Relaxed structures from a DFT study of Al on Si's site next to interstitial H in Si (Fd-3m)

They can include metastable forms, forms that only their symmetry keeps from distorting, and reference structures, such as a clean host or a free molecule. Many lattices were held, and may come from another functional. Learned potentials proposed many of the starting structures, and made any amorphous part.

A supercell with the defect (1 Al, 1 H and 215 Si atoms), relaxed in r2SCAN:
217
Lattice="16.3327 0 0 0 0 16.3327 0 -16.3327 0" pbc="T T T"
Si 0.679 -15.652 0.68
Si 6.126 -15.653 0.681
Si 11.554 -15.654 0.696
Si 3.402 -12.93 0.68
Si 8.852 -12.929 0.688
Si 14.288 -12.928 0.682
Si 0.678 -10.206 0.682
Si 6.125 -10.21 0.682
Si 11.569 -10.207 0.68
Si 3.404 -7.482 0.684
Si 8.847 -7.486 0.681
Si 14.29 -7.486 0.679
Si 0.678 -4.768 0.681
Si 6.126 -4.763 0.681
Si 11.569 -4.764 0.68
Si 3.403 -2.043 0.68
Si 8.847 -2.043 0.68
Si 14.29 -2.043 0.68
Si 4.764 -14.291 2.04
Si 15.65 -14.291 2.04
Si 2.042 -11.567 2.04
Si 7.486 -11.569 2.043
Si 12.928 -11.567 2.041
Si 4.765 -8.848 2.04
Si 10.208 -8.847 2.041
Si 15.65 -8.845 2.041
Si 2.04 -6.127 2.034
Si 7.487 -6.125 2.041
Si 12.93 -6.125 2.041
Si 4.765 -3.402 2.04
Si 10.209 -3.403 2.041
Si 15.649 -3.405 2.039
Si 2.041 -0.682 2.038
Si 7.487 -0.681 2.04
Si 12.929 -0.682 2.041
Si 10.199 -14.291 2.051
Si 3.402 -15.654 3.398
Si 8.842 -15.655 3.408
Si 14.289 -15.653 3.4
Si 0.677 -12.927 3.399
Si 6.122 -12.93 3.403
Si 11.562 -12.929 3.398
Si 3.4 -10.205 3.401
Si 8.847 -10.209 3.403
Si 14.288 -10.206 3.402
Si 0.677 -7.477 3.394
Si 6.127 -7.49 3.401
Si 11.568 -7.486 3.402
Si 3.406 -4.779 3.388
Si 8.848 -4.765 3.402
Si 14.289 -4.764 3.402
Si 0.679 -2.046 3.397
Si 6.129 -2.043 3.401
Si 11.569 -2.043 3.402
Si 12.918 -14.292 4.75
Si 2.04 -8.831 4.748
Si 2.037 -3.433 4.735
Si 2.04 -14.292 4.755
Si 7.485 -14.29 4.765
Si 4.763 -11.566 4.762
Si 10.206 -11.569 4.763
Si 15.65 -11.566 4.76
Si 7.487 -8.849 4.763
Si 12.928 -8.847 4.764
Si 4.766 -6.13 4.759
Si 10.209 -6.125 4.763
Si 15.648 -6.125 4.762
Si 7.488 -3.404 4.762
Si 12.93 -3.402 4.763
Si 4.764 -0.682 4.757
Si 10.209 -0.681 4.762
Si 15.651 -0.684 4.759
Si 0.678 -15.65 6.116
Si 6.124 -15.652 6.125
Si 11.568 -15.653 6.123
Si 3.382 -12.915 6.117
Si 8.846 -12.93 6.127
Si 14.273 -12.934 6.104
Si 0.677 -10.181 6.101
Si 6.123 -10.207 6.126
Si 11.568 -10.21 6.124
Si 3.403 -7.486 6.122
Si 8.849 -7.49 6.123
Si 14.286 -7.484 6.124
Si 0.677 -4.768 6.124
Si 6.131 -4.773 6.119
Si 11.568 -4.762 6.123
Si 3.411 -2.092 6.077
Si 8.849 -2.043 6.121
Si 14.291 -2.041 6.126
Si 2.032 -0.755 7.412
Si 10.21 -14.291 7.485
Si 15.626 -14.291 7.459
Si 4.777 -14.248 7.472
Si 7.487 -11.566 7.486
Si 12.93 -11.569 7.483
Si 2.03 -11.529 7.459
Si 4.763 -8.845 7.486
Si 10.21 -8.848 7.484
Si 15.647 -8.842 7.484
Si 2.041 -6.127 7.484
Si 7.491 -6.13 7.483
Si 12.928 -6.122 7.484
Si 4.77 -3.419 7.479
Si 10.209 -3.402 7.485
Si 15.651 -3.403 7.487
Si 7.492 -0.682 7.485
Si 12.931 -0.679 7.486
Si 3.582 -15.869 8.668
Si 8.851 -15.654 8.847
Si 14.29 -15.651 8.848
Si 0.608 -12.856 8.753
Si 11.569 -12.93 8.847
Si 3.401 -10.203 8.848
Si 8.849 -10.205 8.849
Si 14.268 -10.187 8.848
Si 0.678 -7.486 8.847
Si 6.128 -7.486 8.847
Si 11.565 -7.482 8.846
Si 3.404 -4.77 8.845
Si 8.862 -4.779 8.843
Si 14.289 -4.765 8.848
Si 6.172 -2.092 8.838
Si 11.57 -2.043 8.846
Si 6.133 -12.915 8.867
Si 0.679 -2.046 8.855
H 2.563 -15.397 9.689
Si 7.495 -14.292 10.21
Si 12.93 -14.289 10.209
Si 10.21 -11.567 10.208
Si 4.79 -11.529 10.219
Si 15.627 -11.544 10.191
Si 2.04 -8.844 10.209
Si 7.502 -8.831 10.209
Si 12.918 -8.834 10.209
Si 4.766 -6.127 10.208
Si 10.216 -6.127 10.209
Si 15.651 -6.125 10.208
Si 2.044 -3.41 10.206
Si 7.514 -3.433 10.213
Si 12.922 -3.41 10.209
Si 4.838 -0.755 10.218
Si 10.211 -0.682 10.209
Si 15.636 -0.688 10.217
Al 1.832 -14.044 10.418
Si 6.134 -15.65 11.571
Si 11.57 -15.652 11.571
Si 3.497 -12.856 11.642
Si 8.85 -12.927 11.573
Si 14.292 -12.93 11.569
Si 0.684 -10.215 11.566
Si 6.148 -10.181 11.573
Si 11.567 -10.206 11.571
Si 3.403 -7.486 11.571
Si 8.855 -7.477 11.572
Si 14.291 -7.487 11.57
Si 0.679 -4.766 11.571
Si 6.125 -4.768 11.572
Si 11.568 -4.768 11.571
Si 14.279 -2.054 11.566
Si 3.394 -2.046 11.571
Si 8.853 -2.046 11.57
Si 0.597 -15.697 11.652
Si 10.21 -14.291 12.932
Si 7.489 -11.566 12.932
Si 12.93 -11.569 12.928
Si 15.656 -8.852 12.927
Si 4.766 -8.842 12.935
Si 10.208 -8.845 12.933
Si 2.042 -6.125 12.931
Si 7.487 -6.125 12.934
Si 12.932 -6.125 12.931
Si 4.763 -3.403 12.931
Si 10.211 -3.405 12.933
Si 15.652 -3.401 12.93
Si 2.033 -0.688 12.946
Si 7.491 -0.684 12.931
Si 12.929 -0.681 12.932
Si 4.791 -14.291 12.956
Si 15.607 -14.299 12.976
Si 2.058 -11.544 12.955
Si 3.401 -15.651 14.292
Si 8.85 -15.653 14.294
Si 14.256 -15.652 14.327
Si 0.68 -12.93 14.29
Si 6.146 -12.934 14.309
Si 11.567 -12.928 14.294
Si 3.402 -10.187 14.314
Si 8.848 -10.206 14.294
Si 14.292 -10.209 14.29
Si 0.679 -7.487 14.291
Si 6.126 -7.484 14.296
Si 11.57 -7.486 14.292
Si 3.402 -4.765 14.294
Si 8.847 -4.764 14.293
Si 14.291 -4.764 14.291
Si 0.684 -2.054 14.303
Si 6.124 -2.041 14.291
Si 11.569 -2.044 14.292
Si 15.651 -6.126 15.65
Si 2.04 -14.289 15.652
Si 7.5 -14.292 15.664
Si 12.906 -14.289 15.676
Si 4.766 -11.569 15.652
Si 10.208 -11.567 15.654
Si 15.654 -11.569 15.652
Si 2.04 -8.834 15.664
Si 7.486 -8.847 15.654
Si 12.931 -8.847 15.651
Si 4.765 -6.122 15.654
Si 10.209 -6.125 15.652
Si 2.041 -3.41 15.66
Si 7.486 -3.402 15.652
Si 12.931 -3.403 15.651
Si 4.763 -0.679 15.651
Si 10.209 -0.682 15.653
Si 15.65 -0.681 15.653
